Relaxed structures from a DFT study of the gas-phase oxidative addition RhCp(CO) + Si2H6 → Rh(SiH3)2Cp(CO)

They can include metastable forms and fragments. Learned potentials proposed many of the starting structures.

A free molecule (6 C, 11 H, 1 O, 1 Rh and 2 Si atoms, singlet), relaxed in ωB97X-D3(BJ):
21
pbc="F F F"
Rh 0.389 0.209 -0.145
C 0.13 -0.664 1.916
H 0.214 -1.732 2.117
C 1.175 0.29 2.004
H 2.208 0.086 2.284
C 0.627 1.58 1.678
H 1.177 2.52 1.667
C -0.753 1.419 1.398
H -1.449 2.209 1.12
C -1.062 0.021 1.499
H -2.044 -0.431 1.364
C 1.678 0.569 -1.418
O 2.467 0.776 -2.219
Si -1.173 0.537 -1.842
H -2.189 -0.554 -1.921
H -0.588 0.671 -3.202
H -1.931 1.794 -1.573
Si 0.293 -1.931 -1.043
H 0.182 -1.998 -2.527
H 1.52 -2.696 -0.674
H -0.869 -2.676 -0.482
